Relaxed point defects in AgF3 (P21/c)

Each is one defect in a periodic cell, named by the atoms that it adds and removes. Nearby atoms may have rearranged, and its site needn't be the most stable one. Unless it was free, the lattice is the bulk crystal's, which may come from another functional.

One F vacancy (Ag16F47, charge +1), loosely relaxed in r2SCAN:
63
Lattice="6.3106 -5.285 5.8681 6.3106 5.285 5.8681 -8.4074 -5.285 5.8681" pbc="T T T"
F 0.109 -1.263 1.984
F -2.326 -1.898 3.043
F 2.336 -0.91 4.19
F 3.431 -3.582 4.611
F -4.041 -3.548 4.615
F 3.293 1.764 4.601
F -0.378 -1.625 5.09
F -6.669 -4.497 5.731
F 0.805 0.815 5.845
Ag 2.707 -5.267 5.89
Ag -1.072 -5.163 5.946
F 4.484 -0.853 5.852
Ag -1.038 -0.006 5.859
Ag 2.642 -0.02 5.862
F 0.823 -4.567 5.962
F 5.585 -3.87 6.621
F 5.645 1.488 6.811
F -1.825 -3.376 7.129
F 1.979 -1.785 7.141
F -4.628 -4.364 7.541
F 2.934 0.865 7.542
F 3.003 -4.338 7.59
F -0.862 -6.252 7.708
F 6.487 -1.142 7.899
F -0.963 -0.932 7.996
F -3.415 -7.05 8.736
F 7.563 -3.593 8.655
Ag 5.797 -2.725 8.729
Ag 2.106 -7.917 8.793
F 0.388 -3.316 8.834
Ag 2.234 -2.659 8.845
Ag 9.349 -2.617 8.779
F 7.625 1.75 8.834
Ag -1.587 -2.535 8.866
F -3.584 -1.805 8.89
Ag 5.797 2.544 8.9
F 4.086 -1.782 8.953
F 5.125 -4.264 9.644
F -2.204 -4.126 9.758
F 5.114 0.993 9.942
F 1.306 -6.101 10.015
F 1.365 -0.933 10.021
F 8.589 -0.945 10.099
F 2.456 -3.513 10.561
F -1.327 -1.694 10.748
F -1.421 -6.809 10.764
Ag -2.112 -0.104 11.61
F 3.427 -6.098 11.714
Ag -2.089 -5.302 11.723
Ag 1.588 -5.277 11.725
F 10.841 -0.943 11.668
Ag 1.51 -0.012 11.72
F -0.256 -4.464 11.757
F 3.403 -0.665 11.758
F 4.639 -3.643 12.469
F 0.734 -7.017 12.94
F 0.787 -1.765 12.962
F 8.249 -1.703 12.972
F 1.892 -4.441 13.424
F 6.545 -3.386 14.535
Ag 4.727 -2.551 14.537
Ag 1.061 -2.666 14.656
F 4.074 -4.081 15.481

One F vacancy (Ag16F47, charge -1), loosely relaxed in r2SCAN:
63
Lattice="6.3106 -5.285 5.8681 6.3106 5.285 5.8681 -8.4074 -5.285 5.8681" pbc="T T T"
F 0.151 -1.059 2.022
Ag -0.52 -2.625 2.934
F -2.328 -1.834 3.043
F 2.415 -0.721 4.13
F -4.094 -3.82 4.596
F 3.295 -3.48 4.672
F 3.428 1.975 4.768
F -0.337 -1.533 4.978
Ag 2.558 -5.188 5.922
Ag 6.296 -5.221 5.881
F -6.574 -4.406 5.894
F 0.71 -4.421 5.945
F 4.475 -0.826 5.886
Ag -1.028 0.008 5.877
Ag 2.67 0.041 5.885
F 0.852 0.866 5.913
F 5.648 1.577 6.739
F -2.011 -3.833 6.764
F 5.663 -3.684 6.836
F 1.857 -1.865 6.976
F 2.941 0.826 7.626
F 2.912 -4.373 7.704
F -0.935 -1.131 7.844
F 6.659 -1.082 7.89
F -0.827 -6.379 7.96
F 0.035 -3.557 8.711
Ag 2.117 -2.742 8.672
F 4.16 -1.927 8.725
F 7.596 1.855 8.7
Ag -1.596 -7.918 8.81
Ag -5.243 -7.844 8.802
F 7.795 -3.543 8.8
Ag -1.677 -2.646 8.79
Ag 5.972 -2.627 8.839
Ag 2.079 2.57 8.805
F -3.35 -6.992 8.879
Ag 9.514 -2.577 8.876
F -3.452 -1.664 8.889
F 1.408 -1.223 9.646
F -2.452 -4.169 9.692
F 5.122 1.098 9.713
F 5.27 -4.181 9.767
F 1.324 -6.295 10.076
F 8.561 -0.728 10.079
F 2.367 -3.632 10.367
F -1.446 -1.47 10.801
F 5.961 -1.526 10.841
F -1.407 -6.839 10.878
Ag 1.545 -0.086 11.637
Ag -2.083 -5.271 11.736
Ag 1.579 -5.315 11.727
F -0.239 -4.437 11.669
F 3.414 -0.964 11.745
Ag 5.176 -0.027 11.748
F 3.413 -6.135 11.77
F 10.709 -0.691 11.773
F 4.572 -3.736 12.624
F 0.912 -7.236 12.935
F 8.238 -1.665 13.014
F 0.916 -1.522 12.96
F 1.817 -4.341 13.385
F 6.465 -3.544 14.6
F 3.937 -4.164 15.545

One Ag vacancy (Ag15F48, charge -3, atomic moments summing to 2 μB), loosely relaxed in r2SCAN:
63
Lattice="6.3106 -5.285 5.8681 6.3106 5.285 5.8681 -8.4074 -5.285 5.8681" pbc="T T T"
F 0.109 -1.082 1.995
F -2.399 -1.778 2.916
F 2.302 -0.836 4.166
F -3.893 -3.428 4.592
F 3.44 -3.522 4.659
F 3.385 1.83 4.762
F -0.38 -1.551 4.915
F 4.454 -0.847 5.834
Ag -8.381 -5.266 5.877
F -6.674 -4.448 5.911
F 0.745 -4.45 5.878
Ag 2.631 0 5.867
Ag 6.31 -0.001 5.886
F 0.808 0.847 5.898
F -1.817 -3.748 6.712
F 5.545 -3.72 6.718
F 5.643 1.551 6.817
F 1.878 -1.831 6.971
F 2.96 0.837 7.567
F 2.873 -4.292 7.775
F -0.902 -1.14 7.774
F -0.888 -6.376 7.888
F 6.487 -1.101 7.852
F -4.451 -4.055 8.029
F 0.151 -3.617 8.656
Ag 2.085 -2.709 8.714
F 4.009 -1.793 8.748
Ag 2.102 -7.908 8.79
F -3.431 -7.081 8.832
Ag -1.572 -2.642 8.8
Ag 5.786 -2.642 8.8
F 7.661 1.779 8.816
Ag 5.787 2.643 8.8
Ag 9.471 2.624 8.811
F 7.562 -3.492 8.852
Ag 9.484 -2.57 8.89
F -3.296 -1.668 8.944
F 1.304 -1.227 9.576
F 5.085 -4.184 9.747
F 5.153 1.083 9.738
F -2.242 -4.144 9.826
F 8.7 -0.993 9.823
F 1.206 -6.115 10.038
F 2.317 -3.592 10.443
F -1.436 -6.834 10.819
F 6.026 -1.565 10.882
F -1.327 -1.536 10.889
F 3.404 -6.121 11.658
Ag 1.582 -5.285 11.735
Ag 5.262 -5.284 11.714
F 3.528 -0.836 11.691
F 10.829 -0.836 11.723
Ag 5.237 -0.019 11.724
Ag 8.942 -0.001 11.733
F -0.239 -4.449 11.81
F 4.601 -3.736 12.65
F 8.133 -1.762 12.943
F 0.849 -6.98 13.025
F 0.748 -1.856 13.01
F 1.96 -4.454 13.431
F 6.596 -3.488 14.638
Ag 4.738 -2.642 14.668
F 4.053 -4.193 15.581

One interstitial F atom (Ag16F49, charge +1), loosely relaxed in r2SCAN:
65
Lattice="6.3106 -5.285 5.8681 6.3106 5.285 5.8681 -8.4074 -5.285 5.8681" pbc="T T T"
F 0.068 -1.006 2.038
Ag -0.582 -2.578 2.95
F -2.463 -1.816 3.048
F 2.38 -0.921 4.199
F 3.374 -3.607 4.602
F 3.412 1.697 4.623
F -3.983 -3.652 4.663
F -0.325 -1.643 4.965
F -6.515 -4.499 5.828
F 0.786 -4.46 5.81
Ag -1.047 -0.069 5.803
F 0.771 0.785 5.818
F 4.498 -0.727 5.916
Ag 2.621 -0.018 5.88
Ag 6.312 0.181 5.942
F 5.503 -3.795 6.731
F -1.717 -3.815 6.764
F 5.609 1.709 6.906
F 1.898 -1.757 7.127
F 2.829 -4.478 7.559
F -4.438 -4.342 7.574
F 2.901 0.866 7.564
F -0.877 -6.539 7.938
F -0.832 -1.1 7.904
F 6.464 -1.092 7.878
F 7.651 -3.482 8.679
F 0.291 -3.512 8.754
Ag 2.14 -2.696 8.797
Ag 5.813 -2.663 8.761
Ag -5.206 -2.646 8.817
Ag -1.53 -2.642 8.79
F 7.603 1.922 8.756
Ag 2.032 2.564 8.844
F -3.352 -7.179 8.917
F -3.348 -1.795 8.889
F 3.971 -1.842 8.855
F 5.164 -4.232 9.646
F -2.219 -4.17 9.707
F 5.133 1.144 9.745
F 8.654 -0.944 10.018
F 1.315 -6.255 10.129
F 1.413 -1.038 10.133
F 2.404 -3.63 10.472
F -1.371 -6.597 10.766
F 6.023 -1.601 10.845
F -1.423 -1.578 10.889
F -0.751 -8.116 11.296
Ag 5.309 -0.068 11.741
Ag 8.891 -0.082 11.733
Ag 12.529 -0.045 11.721
F 3.449 -6.191 11.776
Ag 1.615 -5.278 11.759
F -0.206 -4.357 11.777
F 10.668 -0.966 11.808
F 3.542 -0.938 11.81
Ag 1.665 -0.063 11.79
F 4.568 -3.797 12.502
F 0.889 -6.949 13.037
F 8.116 -1.809 13.032
F 0.87 -1.691 12.994
F 1.93 -4.342 13.411
F 6.546 -3.666 14.574
Ag 4.721 -2.824 14.626
Ag 1.077 -2.656 14.679
F 4.014 -4.387 15.509

One interstitial Ag atom (Ag17F48, charge +3), loosely relaxed in r2SCAN:
65
Lattice="6.3106 -5.285 5.8681 6.3106 5.285 5.8681 -8.4074 -5.285 5.8681" pbc="T T T"
F 0.081 -1.11 2.06
Ag -0.558 -2.666 2.973
Ag 3.132 -2.633 2.998
F -2.406 -1.827 2.951
Ag 3.126 2.647 3.131
F 2.394 -0.867 4.182
F -4.019 -3.528 4.519
F 3.448 -3.463 4.708
F 3.335 1.75 4.818
F -0.433 -1.551 4.977
Ag 2.682 -5.207 5.901
Ag 6.329 -5.24 5.926
F -6.533 -4.494 5.862
F 0.839 -4.5 5.884
F 4.476 -0.879 5.918
Ag 2.65 -0.045 5.908
Ag 6.293 -0.01 5.917
F 0.848 0.824 5.867
F -1.723 -3.79 6.613
Ag -3.491 -2.72 6.566
F 5.668 -3.652 6.796
F 5.587 1.505 6.859
F 1.842 -1.818 6.995
F -4.354 -4.541 7.427
F 2.981 -4.385 7.621
F 2.888 0.797 7.614
F -0.964 -6.328 7.766
F 6.496 -1.15 7.845
F -0.967 -1.122 7.852
F 0.287 -3.495 8.697
Ag 2.126 -2.644 8.716
F 3.976 -1.864 8.725
Ag -1.596 -7.861 8.769
F -3.435 -7.068 8.837
F 7.657 -3.531 8.83
Ag 5.812 -2.692 8.78
Ag -1.5 -2.634 8.937
F 7.601 1.833 8.889
F -3.398 -1.876 8.988
F 5.138 -4.23 9.715
F 5.103 1.033 9.749
F -2.183 -4.204 9.825
F 1.158 -1.012 9.905
F 1.295 -6.081 10.073
F 8.687 -0.744 10.068
F 2.397 -3.445 10.435
F 5.982 -1.686 10.695
F -1.411 -6.8 10.827
F -1.407 -1.524 10.951
F 3.354 -0.913 11.514
Ag 1.518 -0.199 11.61
Ag 5.298 -0.127 11.626
Ag 5.295 -5.234 11.739
Ag 1.532 -5.106 11.719
F 3.39 -6.014 11.762
F -0.326 -4.375 11.788
F 10.811 -0.758 11.771
F 4.628 -3.663 12.611
F 8.173 -1.684 12.883
F 0.927 -7.096 13.041
F 0.711 -1.809 13.037
F 1.842 -4.296 13.442
F 6.551 -3.402 14.523
Ag 8.372 -2.594 14.565
F 4.115 -4.105 15.623

One interstitial Ag atom (Ag17F48, charge +2, atomic moments summing to 1 μB), loosely relaxed in r2SCAN:
65
Lattice="6.3106 -5.285 5.8681 6.3106 5.285 5.8681 -8.4074 -5.285 5.8681" pbc="T T T"
F 0.116 -1.082 2.098
F -2.413 -1.824 2.927
Ag -0.552 -2.65 2.956
Ag 3.128 -2.628 2.982
F 2.404 -0.776 4.165
F -4.011 -3.514 4.514
F 3.437 -3.399 4.708
F 3.272 1.796 4.864
F -0.375 -1.551 5.011
Ag 2.675 -5.225 5.869
Ag 6.315 -5.236 5.927
F -6.547 -4.465 5.889
F 0.819 -4.508 5.893
F 4.485 -0.91 5.899
Ag 2.661 -0.052 5.924
Ag -0.99 0.039 5.877
Ag 6.289 -0.02 5.916
F 0.862 0.852 5.889
F -1.644 -3.71 6.647
Ag -3.46 -2.722 6.589
F 5.63 -3.653 6.764
F 5.55 1.505 6.791
F 1.853 -1.907 6.975
F -4.308 -4.519 7.431
F 2.973 -4.482 7.6
F 2.895 0.695 7.67
F -0.973 -6.331 7.842
F 6.501 -1.177 7.881
F -0.922 -1.081 7.899
F 0.308 -3.503 8.738
Ag 2.134 -2.652 8.72
F 3.962 -1.833 8.716
Ag -1.613 -7.878 8.776
F -3.447 -7.052 8.818
Ag 5.797 -2.709 8.792
F 7.648 -3.531 8.851
F 7.602 1.816 8.876
Ag -1.466 -2.593 8.963
Ag 9.439 -2.628 9.027
F -3.377 -1.853 8.997
F 5.085 -4.253 9.69
F 5.082 1.064 9.69
F -2.173 -4.156 9.817
F 1.108 -0.979 9.934
F 1.284 -6.036 10.01
F 8.673 -0.69 10.015
F 2.41 -3.381 10.47
F 5.926 -1.665 10.705
F -1.378 -6.82 10.888
F -1.403 -1.526 10.993
F 3.369 -0.861 11.514
Ag 1.499 -0.19 11.618
Ag 5.291 -0.103 11.641
F 3.399 -6.067 11.729
Ag 1.535 -5.115 11.674
F 10.807 -0.791 11.732
F -0.332 -4.386 11.807
F 4.626 -3.683 12.587
F 8.134 -1.763 12.858
F 0.984 -7.157 13.025
F 0.717 -1.863 12.996
F 1.852 -4.343 13.399
F 6.536 -3.427 14.543
Ag 8.367 -2.618 14.548
F 4.068 -4.141 15.567

F in place of one Ag atom (Ag15F49, charge -2), loosely relaxed in r2SCAN:
64
Lattice="6.3106 -5.285 5.8681 6.3106 5.285 5.8681 -8.4074 -5.285 5.8681" pbc="T T T"
F 0.107 -1.1 1.969
Ag -0.567 -2.621 2.949
F -2.414 -1.709 2.894
Ag 3.125 -2.647 3.037
F 2.273 -0.803 4.189
F -3.908 -3.346 4.59
F 3.348 -3.694 4.664
F 3.409 1.846 4.749
F -0.405 -1.535 4.935
F 4.44 -0.855 5.824
Ag -8.315 -5.272 5.898
Ag 2.704 -5.331 5.919
F 0.788 -4.579 5.922
Ag 2.633 0.023 5.882
Ag 6.283 0.032 5.879
F 0.82 0.872 5.93
F -6.629 -4.422 5.996
F 5.552 -3.754 6.76
F -1.804 -3.742 6.768
F 5.599 1.544 6.843
F 1.876 -1.876 6.916
F 2.978 0.833 7.585
F -1.033 -6.376 7.74
F 2.822 -4.324 7.814
F -0.908 -1.101 7.766
F 6.498 -1.109 7.805
F -4.408 -4.007 7.981
F 0.129 -3.604 8.656
Ag 2.069 -2.72 8.667
F 4.005 -1.87 8.659
Ag -1.574 -7.915 8.801
Ag 2.098 -7.859 8.769
Ag 5.803 -2.658 8.77
Ag -1.57 -2.6 8.809
F 7.593 1.804 8.85
F 7.586 -3.457 8.866
Ag 9.518 -2.537 8.896
F -3.432 -7.129 8.964
F -3.258 -1.602 8.98
F 1.293 -1.187 9.468
F 5.099 -4.195 9.748
F -2.248 -4.104 9.836
F 8.74 -0.996 9.85
F 5.082 1.111 9.779
F 1.164 -6.085 10.049
F 2.251 -3.563 10.441
F 5.892 -1.511 10.71
F -1.426 -6.769 10.8
F -1.214 -1.519 10.903
F 3.332 -0.778 11.25
F 3.386 -6.04 11.633
Ag 5.267 -5.257 11.72
Ag 1.556 -5.224 11.727
F 10.925 -0.869 11.696
Ag 5.195 0.014 11.688
F -0.272 -4.402 11.827
F 2.114 -1.165 12.229
F 4.612 -3.696 12.631
F 8.13 -1.761 12.891
F 0.915 -6.889 13.031
F 0.658 -1.626 13.138
F 1.934 -4.315 13.387
F 6.611 -3.441 14.595
F 4.144 -4.174 15.671

F in place of one Ag atom (Ag15F49, charge -4), loosely relaxed in r2SCAN:
64
Lattice="6.3106 -5.285 5.8681 6.3106 5.285 5.8681 -8.4074 -5.285 5.8681" pbc="T T T"
Ag 0.002 -0.017 0.061
F 0.166 -1.104 2.086
F -2.35 -1.769 2.771
F 2.334 -0.885 4.13
F -3.762 -3.203 4.628
F 3.47 -3.49 4.662
F 3.38 1.851 4.758
F -0.371 -1.579 4.931
F 0.719 -4.51 5.802
F 4.467 -0.878 5.842
Ag 2.625 -0.045 5.843
Ag -1.032 -0.021 5.883
Ag 6.304 -0.021 5.887
F 0.79 0.817 5.869
F -6.717 -4.46 6.265
F 5.435 -3.768 6.688
F -1.753 -3.707 6.724
F 5.619 1.537 6.823
F 1.916 -1.956 6.982
F 2.813 -4.63 7.509
F 2.918 0.785 7.564
F -0.865 -6.344 7.941
F 6.435 -1.166 7.937
F -4.509 -4.13 8.025
F -0.619 -1.114 7.963
Ag 2.112 -2.772 8.734
Ag -1.543 -7.916 8.826
Ag 2.149 -7.876 8.753
F -3.421 -7.107 8.796
F 0.259 -3.624 8.75
Ag 5.637 -2.695 8.816
Ag -1.467 -2.615 8.835
F 3.883 -1.759 8.771
Ag 5.796 2.604 8.816
Ag 9.461 -2.604 8.883
F -3.123 -1.628 8.872
F 7.658 1.73 8.862
F 7.355 -3.545 8.952
F 1.706 -0.459 9.585
F 4.825 -4.222 9.67
F 5.1 1.027 9.676
F -2.244 -4.115 9.764
F 8.695 -0.954 9.779
F 1.319 -6.042 10.002
F 2.276 -3.481 10.53
F 0.891 -0.021 10.721
F -1.401 -6.859 10.831
F 5.928 -1.609 10.915
F -1.273 -1.567 11.004
F 10.853 -0.894 11.557
Ag 8.916 -0.131 11.607
Ag 5.204 -0.022 11.742
F 3.462 -6.125 11.757
Ag 1.605 -5.291 11.767
F -0.263 -4.484 11.8
F 3.477 -0.811 11.771
F 4.617 -3.75 12.704
F 8.091 -1.938 12.841
F 0.824 -7.054 13.007
F 0.748 -1.954 12.961
F 1.897 -4.511 13.517
F 6.648 -3.436 14.713
Ag 1.072 -2.684 14.669
F 4.129 -4.206 15.603

Ag in place of one F atom (Ag17F47, charge +2, atomic moments summing to 2 μB), loosely relaxed in r2SCAN:
64
Lattice="6.3106 -5.285 5.8681 6.3106 5.285 5.8681 -8.4074 -5.285 5.8681" pbc="T T T"
F 0.038 -0.995 1.887
Ag -0.597 -2.642 2.993
F -2.513 -1.92 3.218
F 2.371 -0.697 4.094
F 3.414 -3.323 4.546
F -4.329 -3.784 4.633
F -0.318 -1.622 4.856
F 3.539 1.845 4.887
Ag 2.491 -5.178 5.806
Ag -1.015 -0.078 5.836
Ag -1.09 -5.275 5.879
F 4.448 -0.759 5.862
Ag 2.628 -0.002 5.867
Ag 6.28 0.18 5.912
F 0.807 0.796 5.867
F 0.709 -4.353 6.066
F -1.926 -3.792 6.795
F 6.04 -3.73 6.84
F -5.594 -4.254 7.036
F 1.935 -1.856 6.956
F 5.571 1.664 7.047
F 3.038 -4.441 7.547
F -1.005 -6.305 7.644
F 2.89 0.741 7.616
F 6.557 -1.148 7.74
F -0.804 -1.166 7.867
Ag 2.18 -2.849 8.609
F 4.031 -1.936 8.646
Ag -5.283 -7.789 8.709
F 0.263 -3.62 8.655
F 7.651 1.935 8.717
F -3.462 -7.021 8.776
Ag -1.5 -2.686 8.804
Ag 2.018 2.549 8.795
Ag 5.894 -2.591 8.866
F -3.275 -1.737 8.984
F 7.773 -3.305 9.098
Ag 9.605 -2.49 9.103
F -2.245 -4.193 9.734
F 5.217 -4.115 9.824
F 1.458 -1.331 9.76
F 8.383 -0.57 9.941
F 5.138 1.031 9.961
F 2.4 -3.811 10.286
F 1.207 -6.452 10.373
F -1.436 -6.763 10.751
F 6.015 -1.486 10.846
F -1.304 -1.714 10.917
Ag 1.322 -0.261 11.435
F 3.505 -0.835 11.526
F 10.525 -0.676 11.461
F 3.459 -6.177 11.814
Ag 1.674 -5.232 11.813
F -0.157 -4.432 11.824
Ag -1.96 -0.148 11.834
Ag -0.341 -8.1 11.863
F 4.615 -3.847 12.657
F 0.715 -1.768 12.759
F 8.236 -1.703 13.054
F 0.932 -6.871 13.226
F 2.063 -4.164 13.371
F 6.548 -3.502 14.376
Ag 4.673 -2.676 14.55
F 4.753 -4.263 16.129

Ag in place of one F atom (Ag17F47, charge +4), loosely relaxed in r2SCAN:
64
Lattice="6.3106 -5.285 5.8681 6.3106 5.285 5.8681 -8.4074 -5.285 5.8681" pbc="T T T"
F 0.081 -1.155 2.038
Ag 3.093 -2.579 2.912
Ag -0.608 -2.68 3.056
F -2.411 -1.88 3.171
Ag 3.256 2.736 3.207
F 2.424 -0.825 4.073
F -4.377 -3.818 4.539
F 3.354 -3.479 4.606
F 3.548 1.801 4.856
F -0.363 -1.597 5.018
Ag 2.523 -5.223 5.837
F 4.531 -0.702 5.825
Ag 2.648 -0.041 5.844
Ag -1.105 -5.223 5.869
Ag -1.044 -0.034 5.891
Ag 6.321 0.188 5.894
F 0.812 0.739 5.878
F 0.725 -4.393 6.024
Ag 6.417 5.069 6.053
F -5.777 -4.321 6.869
F -1.834 -3.72 6.942
F 1.979 -1.948 6.868
F 5.615 1.632 6.946
F 5.941 -3.913 7.117
F -1.029 -6.33 7.561
F 2.998 -4.497 7.61
F 2.866 0.769 7.578
F 6.604 -1.23 7.692
F -0.887 -1.071 7.887
Ag 2.208 -2.845 8.563
F 4.105 -1.965 8.556
F 0.25 -3.484 8.684
Ag -1.538 -2.641 8.801
F 7.516 1.853 8.848
Ag 2.071 2.569 8.757
F -3.383 -7.186 8.879
Ag 5.914 -2.637 8.867
F -3.357 -1.742 8.971
F 7.765 -3.38 9.106
F 1.568 -1.268 9.567
F -2.238 -4.174 9.727
F 5.221 -4.125 9.893
F 5.016 1.05 9.905
F 8.427 -0.657 9.991
F 1.308 -6.317 10.257
F 2.433 -3.7 10.271
F -1.387 -9.273 10.505
F -1.216 -1.604 10.737
F 5.891 -1.442 10.673
F -1.304 -6.649 10.755
Ag 1.298 -0.371 11.331
F 10.583 -0.703 11.529
F 3.411 -0.634 11.579
Ag -0.328 -8.056 11.828
F 3.414 -6.102 11.846
Ag 1.645 -5.166 11.792
F -0.2 -4.35 11.818
F 4.534 -3.765 12.617
F 0.759 -1.734 12.888
F 8.319 -1.673 13.002
F 0.838 -6.97 13.151
F 1.938 -4.195 13.462
F 6.541 -3.41 14.314
Ag 4.731 -2.653 14.537

Ag in place of one F atom (Ag17F47, charge -2), loosely relaxed in r2SCAN:
64
Lattice="6.3106 -5.285 5.8681 6.3106 5.285 5.8681 -8.4074 -5.285 5.8681" pbc="T T T"
F 0.059 -1.132 1.768
F -2.395 -1.833 2.937
F 2.359 -0.888 4.153
F 3.483 -3.512 4.577
F -3.807 -3.467 4.728
F 3.276 1.907 4.654
F -0.426 -1.671 4.862
F 4.55 -0.873 5.809
Ag -1.059 -0.115 5.838
Ag 2.701 -0.036 5.843
F 0.824 0.763 5.818
Ag 2.536 -5.231 5.943
Ag -1.137 -5.052 5.942
F -6.512 -4.511 5.88
F 0.799 -4.328 6.145
F 5.675 -3.732 6.687
F 5.634 1.547 6.777
F -1.835 -3.232 7.068
F 1.905 -1.79 7.134
F 3.194 -4.32 7.532
F 2.981 0.828 7.539
F -0.944 -6.381 7.611
F -4.408 -4.537 7.605
F 6.465 -1.117 7.751
F -0.926 -0.872 8.001
F -3.457 -7.074 8.75
F 7.631 -3.589 8.686
Ag 5.784 -2.677 8.659
F 7.71 1.704 8.72
F 0.48 -3.433 8.829
Ag 9.344 -2.584 8.776
Ag -1.622 -2.465 8.85
Ag 5.82 2.599 8.751
Ag 2.225 -2.603 8.856
F 4.021 -1.695 8.936
Ag 2.145 2.577 8.856
F -2.307 -4.073 9.669
F 5.186 -4.154 9.781
F 5.222 1.068 9.889
F 1.275 -6.104 9.951
F 1.267 -0.738 9.993
F 7.941 -1.013 10.37
F 2.52 -3.422 10.574
F -1.372 -6.742 10.667
F -1.44 -1.686 10.701
Ag 6.367 -2.3 11.428
F -0.247 -4.362 11.648
F 10.567 -0.863 11.624
F 3.357 -6.159 11.702
Ag 1.559 -5.283 11.662
Ag -2.063 -5.238 11.652
F 3.397 -0.844 11.656
Ag 1.591 -0.003 11.739
F 4.741 -3.672 12.552
F 0.702 -7.107 12.89
F 0.738 -1.857 12.911
F 8.051 -1.933 12.98
F 1.891 -4.453 13.36
Ag 1.071 -2.672 14.616
Ag 4.744 -2.646 14.63
F 6.634 -3.502 14.701
F 2.542 -6.828 14.815
F 4.107 -4.194 15.697
Ag 4.151 -5.342 17.498

Ag in place of one F atom (Ag17F47, charge +1, atomic moments summing to 1 μB), loosely relaxed in r2SCAN:
64
Lattice="6.3106 -5.285 5.8681 6.3106 5.285 5.8681 -8.4074 -5.285 5.8681" pbc="T T T"
F 0.125 -1.001 1.871
Ag -0.578 -2.575 2.895
F -2.434 -1.807 3.12
Ag 3.21 2.699 3.089
F 2.343 -0.728 4.146
F 3.339 -3.441 4.553
F -4.194 -3.626 4.823
F 3.49 1.838 4.768
F -0.342 -1.546 4.954
F 0.778 -4.351 5.915
F 4.469 -0.759 5.851
Ag -1.053 -0.021 5.857
Ag 2.61 0.007 5.898
Ag 6.281 0.123 5.869
F 0.771 0.829 5.929
F -1.8 -3.779 6.729
F 6.104 -3.716 6.792
F 5.587 1.658 6.767
F 1.841 -1.869 7.029
F -4.76 -4.352 7.486
F 2.937 -4.49 7.562
F 2.884 0.743 7.648
F -1.027 -6.456 7.718
F -0.872 -1.138 7.907
F 6.484 -1.08 7.869
Ag -5.311 -7.818 8.737
F 0.291 -3.556 8.734
Ag 2.135 -2.691 8.731
F 3.978 -1.839 8.687
F 7.597 1.928 8.67
F -3.476 -7.062 8.814
Ag -1.546 -2.708 8.758
Ag 5.828 -2.613 8.817
F 7.7 -3.414 8.936
F -3.373 -1.816 8.851
Ag 2.09 2.569 8.863
F -2.241 -4.273 9.602
F 5.167 -4.173 9.7
F 5.147 1.173 9.79
F 1.34 -1.015 10.025
F 8.548 -0.735 9.969
F 1.227 -6.226 10.175
F 2.429 -3.517 10.434
F -1.499 -1.734 10.79
F 6.123 -1.522 10.847
F -1.435 -6.752 10.855
Ag -0.162 -8.422 11.526
F 3.628 -0.877 11.529
F 10.549 -0.88 11.687
Ag 1.52 -0.104 11.719
Ag 5.327 -0.001 11.704
Ag 8.855 0.005 11.716
F 3.408 -6.13 11.761
Ag 1.608 -5.208 11.771
F -0.242 -4.388 11.801
Ag -2.01 -0.14 11.756
F 4.562 -3.777 12.619
F 0.729 -1.674 12.803
F 8.23 -1.811 13.042
F 0.791 -7.037 13.083
F 1.944 -4.292 13.42
Ag 4.66 -2.693 14.632
F 6.549 -3.483 14.711
F 4.309 -4.295 15.906

Ag in place of one F atom (Ag17F47, charge +3, atomic moments summing to 1 μB), loosely relaxed in r2SCAN:
64
Lattice="6.3106 -5.285 5.8681 6.3106 5.285 5.8681 -8.4074 -5.285 5.8681" pbc="T T T"
Ag 0.106 -0.164 0.236
F 0.014 -1.122 1.989
Ag -0.61 -2.719 3.039
Ag 3.324 2.761 3.229
F -2.503 -1.994 3.264
F 2.415 -0.691 4.099
F -4.34 -3.851 4.601
F 3.447 -3.322 4.551
F 3.592 1.875 4.907
F -0.325 -1.577 5.01
Ag -1.095 -5.244 5.843
Ag 2.487 -5.191 5.807
F 4.534 -0.737 5.807
Ag -1.004 -0.027 5.915
Ag 2.674 0.004 5.872
F 0.842 0.79 5.948
F 0.701 -4.34 5.973
F -1.88 -3.73 6.778
F -5.743 -4.366 6.939
F 1.981 -1.885 6.908
F 5.641 1.593 6.899
F 5.841 -3.878 7.087
F -0.92 -6.185 7.571
F 2.948 -4.484 7.592
F 2.936 0.73 7.631
F 6.607 -1.276 7.667
F -0.798 -1.039 7.938
F 0.225 -3.568 8.59
Ag 2.177 -2.855 8.577
F 4.056 -2.014 8.63
Ag -5.32 -7.815 8.715
F -3.511 -6.992 8.693
Ag -1.512 -2.606 8.781
F 7.623 1.872 8.77
Ag 2.009 2.511 8.794
Ag 5.933 -2.635 8.892
F -3.288 -1.678 9.009
F 7.831 -3.356 9.107
F -2.281 -4.138 9.627
F 1.494 -1.312 9.631
F 8.422 -0.601 9.946
F 5.066 0.945 9.922
F 5.268 -4.091 9.956
F 1.277 -6.461 10.341
F 2.36 -3.782 10.274
F -1.478 -9.375 10.527
F -1.392 -6.672 10.653
F 5.969 -1.474 10.745
F -1.191 -1.57 10.898
Ag 1.284 -0.353 11.382
F 10.543 -0.66 11.515
F 3.47 -0.745 11.562
Ag -2.087 -5.128 11.705
Ag -0.34 -8.066 11.832
Ag 1.671 -5.241 11.798
F -0.196 -4.423 11.783
F 3.473 -6.14 11.868
F 4.562 -3.746 12.628
F 0.63 -1.818 12.778
F 8.265 -1.722 13.061
F 0.93 -6.966 13.185
F 1.998 -4.179 13.371
F 6.48 -3.446 14.4
Ag 4.628 -2.611 14.497
